Relaxed structures: Y3NiZn2Al3

A uniaxial stress strained Y3NiZn2Al3 along [0001]. Positive strain is tensile. Indices refer to the conventional cell of the ordered crystal (P-62m). The atoms and the rest of the lattice relaxed, so that the only stress is the imposed one.

Y3NiZn2Al3 (P-62m), relaxed in PBEsol (Quantum ESPRESSO):
{"group": "P-62m", "cell": {"a": 6.928, "c": 4.104}, "sites": [["Al", "3g", 0, 0.7704, 0.5], ["Ni", "1a", 0, 0, 0], ["Y", "3f", 0, 0.4037, 0], ["Zn", "2d", "1/3", "2/3", 0.5]]}

Y3NiZn2Al3 (P-62m), relaxed in vdW-DF3-opt1 (Quantum ESPRESSO):
{"group": "P-62m", "cell": {"a": 6.929, "c": 4.109}, "sites": [["Al", "3g", 0, 0.7701, 0.5], ["Ni", "1a", 0, 0, 0], ["Y", "3f", 0, 0.4038, 0], ["Zn", "2d", "1/3", "2/3", 0.5]]}

Y3NiZn2Al3 (P-62m), relaxed in vdW-DF2 (SIESTA):
{"group": "P-62m", "cell": {"a": 7.113, "c": 4.244}, "sites": [["Al", "3g", 0, 0.7707, 0.5], ["Ni", "1a", 0, 0, 0], ["Y", "3f", 0, 0.4027, 0], ["Zn", "2d", "1/3", "2/3", 0.5]]}

Y3NiZn2Al3 (P-62m), -2% uniaxial strain along [0001], relaxed in r2SCAN (VASP):
{"group": "P-62m", "cell": {"a": 7.053, "c": 4.06}, "sites": [["Al", "3g", 0, 0.7735, 0.5], ["Ni", "1a", 0, 0, 0], ["Y", "3f", 0, 0.4032, 0], ["Zn", "2d", "1/3", "2/3", 0.5]]}

Y3NiZn2Al3 (P-62m), -2% uniaxial strain along [0001], relaxed in PBEsol (Quantum ESPRESSO):
{"group": "P-62m", "cell": {"a": 6.993, "c": 4.022}, "sites": [["Al", "3g", 0, 0.7704, 0.5], ["Ni", "1a", 0, 0, 0], ["Y", "3f", 0, 0.4035, 0], ["Zn", "2d", "1/3", "2/3", 0.5]]}

Y3NiZn2Al3 (P-62m), -2% uniaxial strain along [0001], relaxed in vdW-DF3-opt1 (Quantum ESPRESSO):
{"group": "P-62m", "cell": {"a": 6.995, "c": 4.028}, "sites": [["Al", "3g", 0, 0.7702, 0.5], ["Ni", "1a", 0, 0, 0], ["Y", "3f", 0, 0.4035, 0], ["Zn", "2d", "1/3", "2/3", 0.5]]}

Y3NiZn2Al3 (P-62m), -2% uniaxial strain along [0001], relaxed in vdW-DF2 (SIESTA):
{"group": "P-62m", "cell": {"a": 7.179, "c": 4.158}, "sites": [["Al", "3g", 0, 0.7709, 0.5], ["Ni", "1a", 0, 0, 0], ["Y", "3f", 0, 0.4018, 0], ["Zn", "2d", "1/3", "2/3", 0.5]]}

Y3NiZn2Al3 (P-62m), -1% uniaxial strain along [0001], relaxed in r2SCAN (VASP):
{"group": "P-62m", "cell": {"a": 7.022, "c": 4.101}, "sites": [["Al", "3g", 0, 0.7733, 0.5], ["Ni", "1a", 0, 0, 0], ["Y", "3f", 0, 0.4031, 0], ["Zn", "2d", "1/3", "2/3", 0.5]]}

Y3NiZn2Al3 (P-62m), -1% uniaxial strain along [0001], relaxed in PBEsol (Quantum ESPRESSO):
{"group": "P-62m", "cell": {"a": 6.96, "c": 4.063}, "sites": [["Al", "3g", 0, 0.7706, 0.5], ["Ni", "1a", 0, 0, 0], ["Y", "3f", 0, 0.4033, 0], ["Zn", "2d", "1/3", "2/3", 0.5]]}

Y3NiZn2Al3 (P-62m), -1% uniaxial strain along [0001], relaxed in vdW-DF3-opt1 (Quantum ESPRESSO):
{"group": "P-62m", "cell": {"a": 6.961, "c": 4.069}, "sites": [["Al", "3g", 0, 0.7704, 0.5], ["Ni", "1a", 0, 0, 0], ["Y", "3f", 0, 0.4034, 0], ["Zn", "2d", "1/3", "2/3", 0.5]]}

Y3NiZn2Al3 (P-62m), -1% uniaxial strain along [0001], relaxed in vdW-DF2 (SIESTA):
{"group": "P-62m", "cell": {"a": 7.145, "c": 4.201}, "sites": [["Al", "3g", 0, 0.7709, 0.5], ["Ni", "1a", 0, 0, 0], ["Y", "3f", 0, 0.4021, 0], ["Zn", "2d", "1/3", "2/3", 0.5]]}

Y3NiZn2Al3 (P-62m), +1% uniaxial strain along [0001], relaxed in r2SCAN (VASP):
{"group": "P-62m", "cell": {"a": 6.96, "c": 4.184}, "sites": [["Al", "3g", 0, 0.7724, 0.5], ["Ni", "1a", 0, 0, 0], ["Y", "3f", 0, 0.4039, 0], ["Zn", "2d", "1/3", "2/3", 0.5]]}

Y3NiZn2Al3 (P-62m), +1% uniaxial strain along [0001], relaxed in PBEsol (Quantum ESPRESSO):
{"group": "P-62m", "cell": {"a": 6.894, "c": 4.145}, "sites": [["Al", "3g", 0, 0.7701, 0.5], ["Ni", "1a", 0, 0, 0], ["Y", "3f", 0, 0.4045, 0], ["Zn", "2d", "1/3", "2/3", 0.5]]}

Y3NiZn2Al3 (P-62m), +1% uniaxial strain along [0001], relaxed in vdW-DF3-opt1 (Quantum ESPRESSO):
{"group": "P-62m", "cell": {"a": 6.894, "c": 4.151}, "sites": [["Al", "3g", 0, 0.7698, 0.5], ["Ni", "1a", 0, 0, 0], ["Y", "3f", 0, 0.4047, 0], ["Zn", "2d", "1/3", "2/3", 0.5]]}

Y3NiZn2Al3 (P-62m), +1% uniaxial strain along [0001], relaxed in vdW-DF2 (SIESTA):
{"group": "P-62m", "cell": {"a": 7.081, "c": 4.285}, "sites": [["Al", "3g", 0, 0.7704, 0.5], ["Ni", "1a", 0, 0, 0], ["Y", "3f", 0, 0.4037, 0], ["Zn", "2d", "1/3", "2/3", 0.5]]}

Y3NiZn2Al3 (P-62m), +2% uniaxial strain along [0001], relaxed in r2SCAN (VASP):
{"group": "P-62m", "cell": {"a": 6.927, "c": 4.226}, "sites": [["Al", "3g", 0, 0.7718, 0.5], ["Ni", "1a", 0, 0, 0], ["Y", "3f", 0, 0.4049, 0], ["Zn", "2d", "1/3", "2/3", 0.5]]}

Y3NiZn2Al3 (P-62m), +2% uniaxial strain along [0001], relaxed in PBEsol (Quantum ESPRESSO):
{"group": "P-62m", "cell": {"a": 6.859, "c": 4.186}, "sites": [["Al", "3g", 0, 0.7696, 0.5], ["Ni", "1a", 0, 0, 0], ["Y", "3f", 0, 0.4057, 0], ["Zn", "2d", "1/3", "2/3", 0.5]]}

Y3NiZn2Al3 (P-62m), +2% uniaxial strain along [0001], relaxed in vdW-DF3-opt1 (Quantum ESPRESSO):
{"group": "P-62m", "cell": {"a": 6.859, "c": 4.192}, "sites": [["Al", "3g", 0, 0.7693, 0.5], ["Ni", "1a", 0, 0, 0], ["Y", "3f", 0, 0.4058, 0], ["Zn", "2d", "1/3", "2/3", 0.5]]}

Y3NiZn2Al3 (P-62m), +2% uniaxial strain along [0001], relaxed in vdW-DF2 (SIESTA):
{"group": "P-62m", "cell": {"a": 7.045, "c": 4.328}, "sites": [["Al", "3g", 0, 0.7699, 0.5], ["Ni", "1a", 0, 0, 0], ["Y", "3f", 0, 0.405, 0], ["Zn", "2d", "1/3", "2/3", 0.5]]}

Y3NiZn2Al3 (P-62m), +2% uniaxial strain along [0001], other dimensions held, relaxed in r2SCAN (VASP):
{"group": "P-62m", "cell": {"a": 6.991, "c": 4.226}, "sites": [["Al", "3g", 0, 0.7727, 0.5], ["Ni", "1a", 0, 0, 0], ["Y", "3f", 0, 0.4033, 0], ["Zn", "2d", "1/3", "2/3", 0.5]]}

Y3NiZn2Al3 (P-62m), +2% uniaxial strain along [0001], other dimensions held, relaxed in PBEsol (Quantum ESPRESSO):
{"group": "P-62m", "cell": {"a": 6.928, "c": 4.186}, "sites": [["Al", "3g", 0, 0.7704, 0.5], ["Ni", "1a", 0, 0, 0], ["Y", "3f", 0, 0.4038, 0], ["Zn", "2d", "1/3", "2/3", 0.5]]}

Y3NiZn2Al3 (P-62m), +2% uniaxial strain along [0001], other dimensions held, relaxed in vdW-DF3-opt1 (Quantum ESPRESSO):
{"group": "P-62m", "cell": {"a": 6.928, "c": 4.192}, "sites": [["Al", "3g", 0, 0.7701, 0.5], ["Ni", "1a", 0, 0, 0], ["Y", "3f", 0, 0.404, 0], ["Zn", "2d", "1/3", "2/3", 0.5]]}

Y3NiZn2Al3 (P-62m), +2% uniaxial strain along [0001], other dimensions held, relaxed in vdW-DF2 (SIESTA):
{"group": "P-62m", "cell": {"a": 7.114, "c": 4.328}, "sites": [["Al", "3g", 0, 0.7707, 0.5], ["Ni", "1a", 0, 0, 0], ["Y", "3f", 0, 0.4033, 0], ["Zn", "2d", "1/3", "2/3", 0.5]]}
